Relaxed structures from a DFT study of these cases:
- MoO2Cl2 adsorbed on a full inhibitor layer of acetylacetone (enol) (bound by Hacac + OH* → C5H7O2* + H2O; 2.0 per nm²) on amorphous TiO2 with 4.1 OH per nm²
- the reaction O-H* + MoO2Cl2 → O-MoO2Cl* + HCl at a full inhibitor layer of acetylacetone (enol) (bound by Hacac + OH* → C5H7O2* + H2O; 2.0 per nm²) on amorphous TiO2 with 4.1 OH per nm²
- the reaction [C5H7O2]* + MoO2Cl2 → Cl* + [C5H7O2]MoO2Cl* at a full inhibitor layer of acetylacetone (enol) (bound by Hacac + OH* → C5H7O2* + H2O; 2.0 per nm²) on amorphous TiO2 with 4.1 OH per nm²
- MoO2Cl2 adsorbed on a full inhibitor layer of acetylacetone (enol) (bound by Hacac + OH* → C5H7O2* + H2O; 2.0 per nm²), less one molecule per cell, on amorphous TiO2 with 4.1 OH per nm²
- the reaction O-H* + MoO2Cl2 → O-MoO2Cl* + HCl at a full inhibitor layer of acetylacetone (enol) (bound by Hacac + OH* → C5H7O2* + H2O; 2.0 per nm²), less one molecule per cell, on amorphous TiO2 with 4.1 OH per nm²
- the reaction [C5H7O2]* + MoO2Cl2 → Cl* + [C5H7O2]MoO2Cl* at a full inhibitor layer of acetylacetone (enol) (bound by Hacac + OH* → C5H7O2* + H2O; 2.0 per nm²), less one molecule per cell, on amorphous TiO2 with 4.1 OH per nm²

They can include metastable forms and reference structures, such as a clean host or a free molecule. Learned potentials proposed many of the starting structures, and made any amorphous part.

A slab (C15Cl2H24MoO80Ti36), relaxed in r2SCAN+rVV10 with the first 47 atoms held:
158
Lattice="13 0 0 -6.5 11.2583 0 0 0 27.5" pbc="T T F"
O 7.145 3.862 6
O -3.152 5.491 6.403
O 4.19 3.112 6.476
O 3.922 0.177 6.751
Ti 8.773 4.061 6.781
O -2.293 8.465 6.923
O 9.6 2.466 7.042
Ti 5.65 3.967 7.069
Ti -2.344 6.75 7.476
Ti 3.905 1.723 7.724
O 5.365 5.664 7.66
Ti -2.189 10.043 7.885
O -0.652 6.258 7.987
Ti 9.406 1.253 8.396
O 8.118 4.448 8.43
O 4.618 8.38 8.356
O 4.009 11.092 8.418
O 5.609 2.754 8.466
O 7.615 0.843 8.588
O 2.293 1.978 8.579
O -0.467 9.516 8.633
O -3.709 9.711 8.83
Ti 5.281 6.845 9.042
O 4.681 0.531 9.054
O -3.212 6.684 9.059
O 7.301 7.459 9.077
O 1.489 4.777 9.332
O 6.505 10.214 9.357
Ti 4.756 9.804 9.48
Ti 6.247 1.338 9.596
Ti 8.244 5.801 9.605
Ti 0.101 5.889 9.558
Ti -5.105 9.102 9.731
O 9.809 2.031 9.945
O 3.756 6.204 9.909
Ti 1.299 1.832 10.098
Ti 0.307 9.35 10.187
O 2.165 9.78 10.227
O -0.526 1.768 10.281
O 6.402 5.481 10.282
O 0.693 7.411 10.531
Ti 2.87 4.807 10.566
O -1.097 5.112 10.661
O 4.293 3.589 10.766
O 5.373 8.192 10.752
O -0.17 11.157 10.923
O 1.778 0.325 10.963
Ti 10.989 1.423 11.192
O 6.778 2.556 11.163
O 8.903 5.041 11.16
O -1.395 8.979 11.211
O 1.799 3.083 11.346
O 4.385 10.741 11.255
Ti 5.8 4.248 11.439
O -4.374 8.784 11.436
Ti -2.451 4.956 11.838
Ti 2.674 10.122 11.949
O 1.916 5.526 12.088
O 8.815 0.748 12.213
O 10.672 3.057 12.152
O 4.613 5.577 12.284
Ti 1.507 7.305 12.303
O 3.11 8.147 12.288
Ti -2.784 8.589 12.314
Ti 5.066 7.492 12.355
O 0.937 9.357 12.406
O -2.431 6.758 12.519
Ti -0.716 10.423 12.644
Ti 2.183 0.087 12.729
O -2.651 10.636 12.732
Ti 7.524 1.852 12.777
O 6.781 6.937 12.975
O 11.936 1.2 13.071
Ti 1.823 3.383 13.223
O 5.545 9.039 13.299
O 6.202 3.967 13.379
O 6.372 0.674 13.554
O 2.192 1.653 13.589
O -5.524 10.359 13.656
O -2.214 4.746 13.811
O -1.169 8.997 13.806
Ti -1.519 2.98 13.875
O 3.527 10.428 13.95
Ti 5.464 10.802 13.864
O 0.21 3.609 13.992
O 0.587 6.922 13.953
O -3.794 8.163 14.048
Ti 7.31 8.342 13.967
Ti 4.632 5.101 14.127
H 0.313 5.997 14.066
O 3.144 4.099 14.24
O 8.275 2.699 14.271
Ti -2.928 6.464 14.41
O 4.318 6.889 14.376
H 7.324 0.429 15.027
Ti 7.31 4.339 14.964
O 8.55 5.605 15.001
O 1.384 9.06 15.228
O 10.636 2.283 15.316
Ti -0.363 8.295 15.314
O -1.653 6.926 15.538
O 8.086 0.406 15.646
O 5.807 5.173 15.608
O 6.608 8.082 15.602
Ti 2.79 10.034 15.568
O 5.746 10.977 15.632
H 6.138 10.176 16.021
Ti 9.012 2.023 16.099
Ti 4.943 7.357 16.113
O -1.166 9.857 16.201
O 3.952 8.838 16.346
O 7.61 3.291 16.54
O 3.447 6.074 16.648
H 4.967 1.059 16.947
H 2.059 3.938 17.028
O 9.953 0.345 17.067
H 3.485 0.158 17.24
O 0.134 7.789 17.219
H 1.01 5.313 17.353
C -1.25 10.27 17.414
C 4.514 0.298 17.587
O 9.804 3.087 17.625
C 1.862 4.746 17.737
C 3.051 5.649 17.777
C 10.782 0.385 18.047
O 5.461 7.135 17.985
H -1.255 4.746 18.125
O 8.118 5.389 18.182
H 5.457 9.855 18.158
C 10.858 2.848 18.326
C -0.062 8.348 18.345
Mo 7.543 3.829 18.5
C -0.726 9.57 18.494
H 4.525 0.648 18.616
Cl 7.614 1.325 18.618
C 11.332 1.568 18.557
H 1.623 4.334 18.715
H 3.816 9.68 18.731
C 4.664 10.362 18.712
O 5.893 4.003 18.763
C -1.505 4.05 18.93
C 3.675 5.977 18.986
C 4.887 6.658 19.028
H 12.128 1.457 19.28
H 1.548 7.505 19.445
H -0.614 3.798 19.499
C 0.466 7.626 19.544
H -0.828 9.99 19.483
H -2.229 4.554 19.574
H 0.036 6.622 19.577
H 5.016 10.557 19.723
H 3.292 5.553 19.902
H 6.651 6.53 20.184
C 5.621 6.867 20.31
H 5.659 7.937 20.534
H 0.239 8.149 20.471
Cl 8.406 3.716 20.667
H 5.157 6.34 21.141

A slab (C15H24O78Ti36), relaxed in r2SCAN+rVV10 with the first 47 atoms held:
153
Lattice="13 0 0 -6.5 11.2583 0 0 0 27.5" pbc="T T F"
O 7.145 3.862 6
O -3.152 5.491 6.403
O 4.19 3.112 6.476
O 3.922 0.177 6.751
Ti 8.773 4.061 6.781
O -2.293 8.465 6.923
O 9.6 2.466 7.042
Ti 5.65 3.967 7.069
Ti -2.344 6.75 7.476
Ti 3.905 1.723 7.724
O 5.365 5.664 7.66
Ti -2.189 10.043 7.885
O -0.652 6.258 7.987
Ti 9.406 1.253 8.396
O 8.118 4.448 8.43
O 4.618 8.38 8.356
O 4.009 11.092 8.418
O 5.609 2.754 8.466
O 7.615 0.843 8.588
O 2.293 1.978 8.579
O -0.467 9.516 8.633
O -3.709 9.711 8.83
Ti 5.281 6.845 9.042
O 4.681 0.531 9.054
O -3.212 6.684 9.059
O 7.301 7.459 9.077
O 1.489 4.777 9.332
O 6.505 10.214 9.357
Ti 4.756 9.804 9.48
Ti 6.247 1.338 9.596
Ti 8.244 5.801 9.605
Ti 0.101 5.889 9.558
Ti -5.105 9.102 9.731
O 9.809 2.031 9.945
O 3.756 6.204 9.909
Ti 1.299 1.832 10.098
Ti 0.307 9.35 10.187
O 2.165 9.78 10.227
O -0.526 1.768 10.281
O 6.402 5.481 10.282
O 0.693 7.411 10.531
Ti 2.87 4.807 10.566
O -1.097 5.112 10.661
O 4.293 3.589 10.766
O 5.373 8.192 10.752
O -0.17 11.157 10.923
O 1.778 0.325 10.963
O 6.791 2.562 11.132
Ti 10.987 1.425 11.194
O 8.902 5.044 11.161
O -1.391 8.98 11.25
O 1.801 3.085 11.343
O 4.389 10.732 11.256
Ti 5.804 4.242 11.435
O -4.377 8.798 11.445
Ti -2.451 4.966 11.841
Ti 2.679 10.127 11.946
O 10.696 3.068 12.139
O 1.925 5.528 12.093
O 8.835 0.742 12.18
O 4.626 5.589 12.27
Ti 1.512 7.308 12.295
O 3.112 8.145 12.283
Ti -2.801 8.595 12.336
Ti 5.066 7.503 12.358
O 0.933 9.351 12.41
O -2.453 6.769 12.533
Ti 2.171 0.078 12.735
Ti 7.549 1.863 12.739
Ti -0.709 10.43 12.651
O -2.657 10.632 12.758
O 6.776 6.948 13.004
O 11.939 1.197 13.072
Ti 1.84 3.383 13.217
O 5.534 9.053 13.301
O 6.182 3.93 13.369
O 6.4 0.684 13.544
O 2.194 1.647 13.587
O -5.538 10.371 13.691
O -2.195 4.764 13.805
Ti -1.494 2.995 13.865
O 0.576 6.91 13.946
O -1.16 9.04 13.886
Ti 5.436 10.81 13.885
O 0.241 3.63 13.994
Ti 7.288 8.354 13.999
O 3.509 10.433 13.974
O 8.375 2.747 14.136
Ti 4.658 5.082 14.098
H 0.357 5.973 14.076
O -3.815 8.157 14.071
O 3.169 4.084 14.24
Ti -2.952 6.448 14.433
O 4.301 6.887 14.376
H 7.342 0.462 15
Ti 7.318 4.281 14.993
O 8.578 5.569 15.078
O 1.395 9.09 15.205
O 10.704 2.318 15.309
Ti -0.341 8.226 15.302
O 5.798 5.172 15.576
O -1.677 6.936 15.572
O 6.548 8.098 15.623
Ti 2.775 10.051 15.608
O 8.076 0.451 15.654
O 5.661 10.954 15.672
Ti 9.014 2.096 16.033
H 6.048 10.138 16.037
Ti 4.888 7.323 16.099
O 7.582 3.177 16.421
O 3.902 8.799 16.415
O -0.925 9.705 16.482
H 2.316 3.456 16.575
O 3.384 6.01 16.655
H 5.942 1.023 17.129
O 0.451 7.479 17.086
O 9.819 0.419 17.191
H 1.298 4.736 17.211
C 2.188 4.14 17.42
C 3.382 5.04 17.473
C -0.344 10.203 17.506
O 9.787 3.114 17.58
C 5.688 0.305 17.914
O 5.593 6.787 17.875
H 4.599 0.296 18.001
H -1.215 4.763 17.996
C 10.714 0.452 18.123
C 0.904 8.155 18.051
H 5.319 9.883 18.125
C 0.635 9.528 18.236
C 10.819 2.905 18.289
H 2.065 3.555 18.331
C 4.434 4.795 18.368
C 5.503 5.673 18.507
C 11.288 1.627 18.597
H 2.785 7.434 18.691
H 6.136 0.633 18.85
C -1.518 4.13 18.835
H 7.469 4.998 18.772
C 4.612 10.418 18.759
H 3.745 9.767 18.859
H 4.407 3.905 18.981
C 1.756 7.445 19.06
H 1.045 10.017 19.11
H 1.433 6.408 19.156
H 12.087 1.536 19.319
H -2.242 4.708 19.413
C 6.65 5.349 19.409
H -0.653 3.895 19.452
H 5.071 10.592 19.73
H 6.992 6.246 19.925
H 1.737 7.937 20.031
H 6.406 4.565 20.123

A slab (C10Cl2H18MoO79Ti36), relaxed in r2SCAN+rVV10 with the first 47 atoms held:
146
Lattice="13 0 0 -6.5 11.2583 0 0 0 27.5" pbc="T T F"
O 7.145 3.862 6
O -3.152 5.491 6.403
O 4.19 3.112 6.476
O 3.922 0.177 6.751
Ti 8.773 4.061 6.781
O -2.293 8.465 6.923
O 9.6 2.466 7.042
Ti 5.65 3.967 7.069
Ti -2.344 6.75 7.476
Ti 3.905 1.723 7.724
O 5.365 5.664 7.66
Ti -2.189 10.043 7.885
O -0.652 6.258 7.987
Ti 9.406 1.253 8.396
O 8.118 4.448 8.43
O 4.618 8.38 8.356
O 4.009 11.092 8.418
O 5.609 2.754 8.466
O 7.615 0.843 8.588
O 2.293 1.978 8.579
O -0.467 9.516 8.633
O -3.709 9.711 8.83
Ti 5.281 6.845 9.042
O 4.681 0.531 9.054
O -3.212 6.684 9.059
O 7.301 7.459 9.077
O 1.489 4.777 9.332
O 6.505 10.214 9.357
Ti 4.756 9.804 9.48
Ti 6.247 1.338 9.596
Ti 8.244 5.801 9.605
Ti 0.101 5.889 9.558
Ti -5.105 9.102 9.731
O 9.809 2.031 9.945
O 3.756 6.204 9.909
Ti 1.299 1.832 10.098
Ti 0.307 9.35 10.187
O 2.165 9.78 10.227
O -0.526 1.768 10.281
O 6.402 5.481 10.282
O 0.693 7.411 10.531
Ti 2.87 4.807 10.566
O -1.097 5.112 10.661
O 4.293 3.589 10.766
O 5.373 8.192 10.752
O -0.17 11.157 10.923
O 1.778 0.325 10.963
O 6.771 2.56 11.102
O 8.89 5.019 11.149
Ti 10.99 1.426 11.194
O -1.402 8.987 11.246
O 1.805 3.085 11.344
O 4.381 10.735 11.265
O -4.402 8.782 11.435
Ti 5.802 4.265 11.451
Ti -2.462 4.952 11.822
Ti 2.68 10.095 11.944
O 10.693 3.061 12.147
O 1.953 5.522 12.096
O 8.783 0.698 12.178
O 4.666 5.592 12.334
Ti 1.495 7.297 12.305
Ti -2.837 8.59 12.32
Ti 5.089 7.512 12.374
O 3.111 8.136 12.353
O 0.926 9.334 12.391
O -2.49 6.766 12.496
Ti -0.746 10.378 12.648
Ti 2.166 0.112 12.743
Ti 7.461 1.793 12.677
O -2.689 10.612 12.754
O 6.804 7.008 12.97
O 11.924 1.21 13.082
Ti 1.887 3.423 13.213
O 5.508 9.075 13.338
O 6.298 3.938 13.35
O 6.295 0.685 13.511
O 2.21 1.684 13.596
O -5.539 10.396 13.68
O -2.211 4.77 13.778
O 0.45 6.806 13.849
Ti -1.448 3.027 13.864
O 0.266 3.696 13.949
H 0.239 5.861 13.944
O -1.151 9.036 13.895
Ti 5.408 10.836 13.924
O -3.803 8.189 14.049
Ti 7.298 8.404 13.995
O 8.35 2.603 14.132
O 3.524 10.514 14.082
O 3.228 4.116 14.235
Ti 4.758 5.053 14.181
Ti -2.996 6.451 14.384
O 4.478 6.847 14.514
H 7.149 0.36 15.016
Ti 7.423 4.181 15.042
O 8.487 5.6 14.978
O 1.427 8.852 15.07
Ti -0.352 8.128 15.297
O 10.774 2.455 15.372
O -1.759 6.906 15.548
O 7.932 0.346 15.606
O 6.629 8.129 15.63
Ti 2.615 9.962 15.633
O 5.858 4.8 15.685
O 5.805 11.212 15.663
Ti 9.058 1.917 15.782
Ti 4.963 7.481 16.219
H 6.262 10.564 16.221
O 8.135 3.202 16.535
O 3.998 8.972 16.505
O -0.936 9.523 16.515
H 11.01 0.473 16.637
H 2.942 3.385 16.802
O 3.605 6.092 16.805
O 10.056 0.435 16.908
O 0.367 7.255 16.99
H 1.672 4.541 17.162
C 2.593 4.106 17.549
O 1.898 9.999 17.65
C 3.641 5.163 17.675
C -1.053 9.585 17.795
H -2.574 11.065 17.836
O 5.796 6.986 17.908
H 5.565 0.419 18.013
C 0.047 7.438 18.203
C -1.61 10.87 18.31
H 2.416 3.58 18.485
C -0.672 8.561 18.647
Mo 3.304 10.396 18.605
C 4.618 5.1 18.675
Cl 5.641 10.664 18.713
C 5.636 6.04 18.761
H 0.033 5.449 18.926
H 1.578 6.277 19.102
C 0.498 6.403 19.184
H 4.571 4.308 19.409
H 7.626 5.85 19.442
H -1.721 10.868 19.392
O 9.267 0.251 19.725
H -0.836 8.681 19.708
Cl 3.416 8.476 19.849
C 6.634 6.017 19.869
H 0.241 6.668 20.207
H 6.652 6.996 20.351
H 6.419 5.244 20.602

A slab (C10Cl2H18MoO79Ti36), relaxed in r2SCAN+rVV10 with the first 47 atoms held:
146
Lattice="13 0 0 -6.5 11.2583 0 0 0 27.5" pbc="T T F"
O 7.145 3.862 6
O -3.152 5.491 6.403
O 4.19 3.112 6.476
O 3.922 0.177 6.751
Ti 8.773 4.061 6.781
O -2.293 8.465 6.923
O 9.6 2.466 7.042
Ti 5.65 3.967 7.069
Ti -2.344 6.75 7.476
Ti 3.905 1.723 7.724
O 5.365 5.664 7.66
Ti -2.189 10.043 7.885
O -0.652 6.258 7.987
Ti 9.406 1.253 8.396
O 8.118 4.448 8.43
O 4.618 8.38 8.356
O 4.009 11.092 8.418
O 5.609 2.754 8.466
O 7.615 0.843 8.588
O 2.293 1.978 8.579
O -0.467 9.516 8.633
O -3.709 9.711 8.83
Ti 5.281 6.845 9.042
O 4.681 0.531 9.054
O -3.212 6.684 9.059
O 7.301 7.459 9.077
O 1.489 4.777 9.332
O 6.505 10.214 9.357
Ti 4.756 9.804 9.48
Ti 6.247 1.338 9.596
Ti 8.244 5.801 9.605
Ti 0.101 5.889 9.558
Ti -5.105 9.102 9.731
O 9.809 2.031 9.945
O 3.756 6.204 9.909
Ti 1.299 1.832 10.098
Ti 0.307 9.35 10.187
O 2.165 9.78 10.227
O -0.526 1.768 10.281
O 6.402 5.481 10.282
O 0.693 7.411 10.531
Ti 2.87 4.807 10.566
O -1.097 5.112 10.661
O 4.293 3.589 10.766
O 5.373 8.192 10.752
O -0.17 11.157 10.923
O 1.778 0.325 10.963
O 6.782 2.566 11.073
Ti 10.991 1.44 11.202
O 8.909 5.048 11.154
O -1.398 8.966 11.23
O 1.805 3.083 11.341
O 4.393 10.732 11.268
Ti 5.806 4.248 11.434
O -4.4 8.76 11.445
Ti -2.455 4.968 11.858
Ti 2.68 10.126 11.944
O 8.771 0.706 12.141
O 1.964 5.513 12.096
O 10.695 3.073 12.155
Ti 1.516 7.305 12.296
Ti -2.807 8.564 12.32
O 4.698 5.591 12.364
Ti 5.063 7.507 12.354
O 3.133 8.125 12.362
O 0.942 9.326 12.398
O -2.461 6.756 12.586
Ti 2.192 0.125 12.726
Ti 7.429 1.779 12.665
Ti -0.74 10.358 12.654
O -2.683 10.602 12.732
O 6.833 7.03 12.896
O 11.907 1.212 13.089
Ti 1.868 3.429 13.214
O 6.255 3.826 13.32
O 5.48 9.012 13.414
O 6.272 0.671 13.506
O 2.223 1.689 13.586
O -5.576 10.391 13.577
O -2.226 4.757 13.825
Ti -1.475 3.034 13.896
O 0.594 6.88 13.906
Ti 7.331 8.415 13.863
O -1.165 9.011 13.857
Ti 5.442 10.834 13.909
O 0.259 3.675 13.952
H 0.274 5.967 13.998
O -3.807 8.187 14.043
O 3.495 10.507 13.999
O 8.342 2.523 14.124
Ti 4.774 4.952 14.186
O 3.196 4.121 14.272
Ti -2.998 6.461 14.503
O 4.569 6.769 14.619
O 8.408 5.479 14.713
H 7.124 0.324 14.991
Ti 7.42 4.069 15.004
O 1.398 8.984 15.213
Ti -0.318 8.196 15.325
O 10.765 2.424 15.396
O -1.551 6.808 15.462
O 7.863 0.326 15.63
Ti 2.734 10.057 15.598
O 5.748 11.158 15.631
O 5.821 4.631 15.672
O 6.776 8.167 15.669
Ti 9.059 1.861 15.81
Ti 5.001 7.443 16.245
O 3.96 8.858 16.374
O -1.053 9.671 16.385
O -4.121 9.775 16.434
H 6.085 10.593 16.361
O 8.155 3.192 16.535
O -3.914 7.095 16.546
O 9.811 0.332 16.862
H 10.776 0.351 16.955
H 2.92 3.621 17.087
O 0.344 7.547 17.139
H 5.63 0.997 17.166
O 3.859 6.201 17.198
Mo -4.81 8.434 17.157
C -0.685 10.177 17.504
H 4.133 0.194 17.632
O 6.406 6.751 17.684
C 5.204 0.24 17.833
C 4.037 5.171 17.946
C 2.892 4.22 18.005
H 1.947 4.763 17.993
C 0.633 8.226 18.172
Cl 6.32 9.663 18.237
H 8.458 5.346 18.44
C 6.372 5.711 18.445
C 0.206 9.549 18.368
C 5.23 4.926 18.611
H 2.456 7.39 18.826
H 5.387 0.532 18.865
H 2.95 3.551 18.86
H 5.302 4.048 19.235
C 7.63 5.349 19.151
C 1.449 7.543 19.223
Cl -3.839 8.454 19.257
H 0.467 10.044 19.292
H 1.025 6.561 19.432
H 7.552 4.375 19.627
H 7.857 6.108 19.903
H 1.51 8.125 20.139

A slab (C10H18O77Ti36), relaxed in r2SCAN+rVV10 with the first 47 atoms held:
141
Lattice="13 0 0 -6.5 11.2583 0 0 0 27.5" pbc="T T F"
O 7.145 3.862 6
O -3.152 5.491 6.403
O 4.19 3.112 6.476
O 3.922 0.177 6.751
Ti 8.773 4.061 6.781
O -2.293 8.465 6.923
O 9.6 2.466 7.042
Ti 5.65 3.967 7.069
Ti -2.344 6.75 7.476
Ti 3.905 1.723 7.724
O 5.365 5.664 7.66
Ti -2.189 10.043 7.885
O -0.652 6.258 7.987
Ti 9.406 1.253 8.396
O 8.118 4.448 8.43
O 4.618 8.38 8.356
O 4.009 11.092 8.418
O 5.609 2.754 8.466
O 7.615 0.843 8.588
O 2.293 1.978 8.579
O -0.467 9.516 8.633
O -3.709 9.711 8.83
Ti 5.281 6.845 9.042
O 4.681 0.531 9.054
O -3.212 6.684 9.059
O 7.301 7.459 9.077
O 1.489 4.777 9.332
O 6.505 10.214 9.357
Ti 4.756 9.804 9.48
Ti 6.247 1.338 9.596
Ti 8.244 5.801 9.605
Ti 0.101 5.889 9.558
Ti -5.105 9.102 9.731
O 9.809 2.031 9.945
O 3.756 6.204 9.909
Ti 1.299 1.832 10.098
Ti 0.307 9.35 10.187
O 2.165 9.78 10.227
O -0.526 1.768 10.281
O 6.402 5.481 10.282
O 0.693 7.411 10.531
Ti 2.87 4.807 10.566
O -1.097 5.112 10.661
O 4.293 3.589 10.766
O 5.373 8.192 10.752
O -0.17 11.157 10.923
O 1.778 0.325 10.963
O 6.779 2.567 11.093
Ti 10.989 1.433 11.198
O 8.902 5.032 11.154
O -1.406 8.992 11.243
O 1.802 3.085 11.345
O 4.38 10.743 11.259
Ti 5.802 4.261 11.444
O -4.4 8.783 11.44
Ti -2.453 4.957 11.836
Ti 2.679 10.11 11.945
O 1.943 5.523 12.099
O 8.778 0.71 12.176
O 10.705 3.061 12.16
O 4.657 5.589 12.311
Ti 1.505 7.304 12.305
O 3.115 8.14 12.335
Ti -2.832 8.587 12.33
Ti 5.081 7.508 12.371
O 0.927 9.34 12.401
O -2.462 6.769 12.516
Ti -0.747 10.384 12.636
Ti 2.161 0.098 12.741
Ti 7.459 1.812 12.677
O -2.694 10.613 12.752
O 6.793 6.986 12.992
O 11.933 1.2 13.109
Ti 1.879 3.41 13.214
O 6.281 3.937 13.348
O 5.515 9.066 13.335
O 6.265 0.709 13.484
O 2.207 1.669 13.591
O -5.543 10.384 13.702
O -2.19 4.774 13.793
Ti -1.452 3.025 13.889
O 0.535 6.88 13.916
O -1.174 9.031 13.876
Ti 5.45 10.824 13.933
O 0.274 3.67 13.984
H 0.302 5.943 14.031
Ti 7.289 8.373 14.019
O 3.516 10.493 14.022
O 8.347 2.638 14.113
O -3.81 8.176 14.062
O 3.233 4.087 14.23
Ti 4.752 5.041 14.152
Ti -2.948 6.461 14.416
O 4.431 6.84 14.458
H 7.118 0.372 14.926
Ti 7.427 4.211 15.046
O 8.528 5.604 15.007
O 1.37 9.014 15.184
Ti -0.338 8.223 15.314
O 10.761 2.447 15.386
O 7.867 0.376 15.558
O -1.698 6.92 15.565
O 6.573 8.116 15.646
Ti 2.713 10.074 15.612
O 5.858 4.884 15.661
O 5.737 11.047 15.72
Ti 9.027 1.916 15.779
H 6.128 10.269 16.15
Ti 4.886 7.425 16.174
O 3.905 8.885 16.448
O -0.955 9.716 16.446
O 8.081 3.214 16.531
H 2.371 3.548 16.62
O 3.443 6.068 16.695
O 9.81 0.389 16.82
H 10.785 0.383 16.819
H 5.399 0.926 16.914
O 0.408 7.52 17.115
H 1.327 4.81 17.25
C -0.336 10.264 17.424
C 2.22 4.223 17.47
C 3.405 5.128 17.549
C 5.696 0.375 17.806
O 5.635 6.854 17.898
C 0.898 8.235 18.036
C 0.665 9.622 18.15
H 6.465 0.925 18.345
H 4.815 0.28 18.447
H 2.084 3.63 18.373
C 4.415 4.93 18.5
C 5.489 5.803 18.621
H 2.799 7.657 18.751
H 1.122 10.154 18.972
H 7.479 5.291 19.074
H 1.509 6.508 19.133
C 1.755 7.565 19.066
H 4.346 4.087 19.173
C 6.572 5.564 19.621
H 1.655 8.039 20.042
H 6.788 6.485 20.164
H 6.323 4.765 20.317

A slab (C10Cl2H18MoO79Ti36), relaxed in r2SCAN+rVV10 with the first 47 atoms held:
146
Lattice="13 0 0 -6.5 11.2583 0 0 0 27.5" pbc="T T F"
O 7.145 3.862 6
O -3.152 5.491 6.403
O 4.19 3.112 6.476
O 3.922 0.177 6.751
Ti 8.773 4.061 6.781
O -2.293 8.465 6.923
O 9.6 2.466 7.042
Ti 5.65 3.967 7.069
Ti -2.344 6.75 7.476
Ti 3.905 1.723 7.724
O 5.365 5.664 7.66
Ti -2.189 10.043 7.885
O -0.652 6.258 7.987
Ti 9.406 1.253 8.396
O 8.118 4.448 8.43
O 4.618 8.38 8.356
O 4.009 11.092 8.418
O 5.609 2.754 8.466
O 7.615 0.843 8.588
O 2.293 1.978 8.579
O -0.467 9.516 8.633
O -3.709 9.711 8.83
Ti 5.281 6.845 9.042
O 4.681 0.531 9.054
O -3.212 6.684 9.059
O 7.301 7.459 9.077
O 1.489 4.777 9.332
O 6.505 10.214 9.357
Ti 4.756 9.804 9.48
Ti 6.247 1.338 9.596
Ti 8.244 5.801 9.605
Ti 0.101 5.889 9.558
Ti -5.105 9.102 9.731
O 9.809 2.031 9.945
O 3.756 6.204 9.909
Ti 1.299 1.832 10.098
Ti 0.307 9.35 10.187
O 2.165 9.78 10.227
O -0.526 1.768 10.281
O 6.402 5.481 10.282
O 0.693 7.411 10.531
Ti 2.87 4.807 10.566
O -1.097 5.112 10.661
O 4.293 3.589 10.766
O 5.373 8.192 10.752
O -0.17 11.157 10.923
O 1.778 0.325 10.963
O 6.793 2.54 11.128
Ti 10.978 1.441 11.206
O 8.893 5.039 11.159
O -1.394 9.008 11.239
O 1.808 3.09 11.327
O 4.396 10.747 11.26
Ti 5.818 4.227 11.417
O -4.416 8.877 11.473
Ti -2.453 4.982 11.83
Ti 2.681 10.125 11.956
O 1.928 5.512 12.103
O 8.837 0.763 12.182
O 10.708 3.091 12.151
O 4.643 5.555 12.259
Ti 1.518 7.304 12.295
O 3.117 8.123 12.274
Ti -2.811 8.648 12.313
Ti 5.086 7.475 12.356
O 0.938 9.35 12.413
O -2.464 6.814 12.479
Ti 2.127 0.046 12.743
Ti 7.539 1.856 12.748
Ti -0.702 10.435 12.662
O -2.666 10.661 12.766
O 6.81 6.966 12.944
O 11.836 1.2 13.164
Ti 1.845 3.389 13.19
O 6.245 3.917 13.343
O 5.531 9.023 13.325
O 2.148 1.633 13.538
O 6.444 0.665 13.573
O -2.172 4.826 13.777
O -5.626 10.431 13.79
Ti -1.476 3.06 13.89
O -1.154 9.046 13.878
O 3.475 10.343 13.89
Ti 5.352 10.782 13.909
O 0.247 3.661 13.97
O 0.598 6.94 13.957
O -3.784 8.241 14.042
Ti 7.295 8.36 13.987
Ti 4.683 5.022 14.073
H 0.421 6.001 14.129
O 8.382 2.743 14.176
O 3.196 4.02 14.211
Ti -2.912 6.54 14.368
O 4.361 6.792 14.356
O 8.563 5.704 14.906
Ti 7.403 4.359 14.952
H 7.633 0.394 15.158
Ti -0.308 8.29 15.328
O 1.415 9.113 15.261
O 10.785 2.598 15.467
O 5.848 5.12 15.572
O -1.669 6.955 15.578
O 6.647 7.974 15.597
Ti 2.922 9.889 15.636
O 8.41 0.479 15.746
O 5.141 10.961 15.756
Ti 9.089 2.25 15.993
Ti 5.037 7.126 16.115
O 4.013 8.573 16.294
H 5.645 10.348 16.312
O 7.93 3.504 16.504
O -0.967 9.713 16.474
H 2.373 3.361 16.628
O 3.484 5.859 16.656
H -1.638 5.935 16.933
O 0.398 7.495 17.069
H 1.343 4.629 17.266
H 5.801 0.914 17.433
C 2.239 4.042 17.474
C 3.433 4.941 17.531
C -0.674 10.068 17.68
O 2.846 10.275 17.716
O 9.624 1.774 17.848
H 4.254 0.223 17.887
Cl -1.732 5.049 17.913
O 5.676 6.664 17.906
C 5.328 0.163 18.072
C 0.566 8.019 18.209
H 2.106 3.456 18.383
C 4.432 4.755 18.502
C 0.053 9.284 18.556
Mo 9.937 0.282 18.745
C 5.498 5.633 18.653
H 2.399 7.189 18.827
H 5.543 0.392 19.114
H 4.333 3.938 19.202
H 7.468 5.172 19.241
H 0.988 6.217 19.243
C 1.37 7.238 19.195
Cl 5.639 11.237 19.182
H 0.253 9.666 19.547
C 6.521 5.436 19.722
O 9.035 0.256 20.171
H 1.363 7.691 20.184
H 6.683 6.373 20.255
H 6.242 4.65 20.419
